Relaxed structures: Ge/ZnS0.625Te0.375 on Ge(110)

Each layer is strained to the substrate's lattice, and an alloy is one quasirandom cell.

A superlattice of the two layers (Ge64S20Te12Zn32), relaxed in r2SCAN:
128
Lattice="7.9903 0 0 0 11.3 0 0 0 31.9291" pbc="T T T"
Ge 1.99 4.249 0.94
Ge 1.96 9.959 0.944
Ge 6.021 9.952 0.932
Ge 3.986 0.038 0.99
Ge 5.997 4.24 0.986
Ge 0.001 5.672 1.046
Ge 7.989 0.092 1.079
Ge 3.992 5.601 1.224
Ge 3.995 1.565 2.951
Ge 7.98 1.578 3.026
Ge 1.984 2.972 3.014
Ge 3.993 7.236 3.032
Ge 7.98 7.245 2.954
Ge 1.994 8.657 3.014
Ge 5.984 8.67 3.012
Ge 5.997 2.986 3.062
Ge 3.988 0.148 4.971
Ge 7.985 0.129 5.001
Ge 1.997 4.391 5.005
Ge 5.98 4.397 5.045
Ge 3.986 5.816 5.019
Ge 7.985 5.803 4.961
Ge 1.996 10.027 5.033
Ge 5.982 10.03 5.029
Ge 3.986 1.569 6.979
Ge 7.986 1.566 6.988
Ge 1.989 2.984 7.007
Ge 5.988 2.978 7.031
Ge 3.985 7.21 7.013
Ge 7.987 7.206 6.98
Ge 1.992 8.624 7.034
Ge 5.985 8.616 7.015
Ge 3.989 0.155 8.986
Ge 7.984 0.159 8.988
Ge 1.989 4.377 9.02
Ge 5.989 4.38 9.034
Ge 3.988 5.787 8.989
Ge 7.985 5.797 8.99
Ge 1.988 10.045 9.025
Ge 5.99 10.048 8.989
Ge 3.995 1.549 11.004
Ge 7.981 1.545 11.002
Ge 1.99 2.953 11.019
Ge 5.991 2.968 11.037
Ge 3.996 7.224 10.951
Ge 7.981 7.217 10.987
Ge 1.993 8.625 11.022
Ge 5.988 8.64 10.978
Ge 3.986 5.831 12.933
Ge 0.001 0.152 13.014
Ge 3.993 0.166 13.03
Ge 2.001 4.42 12.982
Ge 5.985 4.409 13.024
Ge 0.005 5.817 12.993
Ge 2.001 10.042 13.031
Ge 5.988 10.039 12.983
Ge 5.989 8.436 14.826
Ge 6.001 2.849 14.932
Ge 1.995 2.904 14.907
Ge 3.986 7.05 15.027
Ge 1.999 8.506 14.952
Ge 0.031 1.479 15.066
Ge 3.968 1.476 15.109
Ge 0.007 7.071 15.093
Zn 4.016 5.385 16.757
S 6.027 4.082 16.942
Zn 3.817 0.044 17.045
Zn 0.172 0.064 16.99
S 1.989 4.102 16.972
Zn 0.023 5.539 16.967
S 1.975 9.812 16.965
Te 6.01 9.846 17.038
Zn 6.005 2.573 18.774
Zn 1.861 8.344 18.792
S 0.054 1.385 18.943
Zn 1.988 2.731 18.946
Te 3.96 6.828 18.905
S 3.947 1.39 18.997
S 0.094 6.808 19.008
Zn 6.188 8.134 18.989
Te 6.041 4.023 20.934
Te 1.963 9.841 20.93
Te 6.037 9.856 20.936
Zn 0.018 0.223 20.977
Zn 3.981 0.159 21.007
S 1.918 3.987 20.964
Zn 3.798 5.305 20.956
Zn 0.164 5.571 21.014
Zn 6.185 8.2 22.933
S 0.053 1.369 23.02
S 3.95 1.375 23.03
Zn 1.981 2.715 22.963
S 0.081 6.834 23.021
Te 3.966 6.852 22.994
Zn 6.015 2.567 23.083
Zn 1.862 8.383 23.089
Zn 0.144 0.02 24.944
S 1.961 4.023 24.923
S 6.062 4.014 24.911
Zn 0.027 5.418 24.941
S 1.953 9.849 24.905
Te 6.027 9.818 24.942
Zn 3.841 11.265 24.941
Zn 4.018 5.17 24.951
Zn 6.01 2.562 26.731
Zn 1.858 8.372 26.713
S 0.05 1.372 26.864
S 3.945 1.372 26.853
Zn 1.977 2.719 26.879
S 0.081 6.82 26.872
Te 3.957 6.836 26.926
Zn 6.183 8.182 26.943
Zn 3.981 0.123 28.872
Zn 0.002 0.208 28.913
S 1.911 3.968 28.884
Te 6.033 3.991 28.886
Zn 0.143 5.542 28.887
Te 1.948 9.836 28.851
Te 6.034 9.847 28.923
Zn 3.799 5.274 28.972
S 3.967 1.361 30.917
S 0.028 6.889 30.893
Te 3.975 6.966 30.937
S 0.015 1.378 30.99
Zn 1.983 2.78 30.962
Zn 5.989 2.654 31.119
Zn 1.806 8.438 31.052
Zn 6.191 8.388 31.072
